Relaxed crystal structures

Li2CrO3 (C2/m), relaxed in HSE06:
{"group": "C2/m", "cell": {"a": 4.999, "b": 8.453, "c": 5.046, "beta": 110.69}, "sites": [["Cr", "4g", 0, 0.1721, 0], ["Li", "2b", 0, 0.5, 0], ["Li", "2c", 0, 0, 0.5], ["Li", "4h", 0, 0.658, 0.5], ["O", "4i", 0.2166, 0, 0.2252], ["O", "8j", 0.2504, 0.3175, 0.2241]]}

Li3CrO4 (Pmn21), relaxed in HSE06:
{"group": "Pmn2_1", "cell": {"a": 6.269, "b": 5.385, "c": 4.941}, "sites": [["Li", "4b", 0.2474, 0.3321, 0.987], ["Li", "2a", 0.5, 0.8403, 0.9862], ["Cr", "2a", 0, 0.8288, -0.0051], ["O", "4b", 0.2234, 0.684, 0.8876], ["O", "2a", 0, 0.126, 0.8862], ["O", "2a", 0.5, 0.179, 0.8361]]}
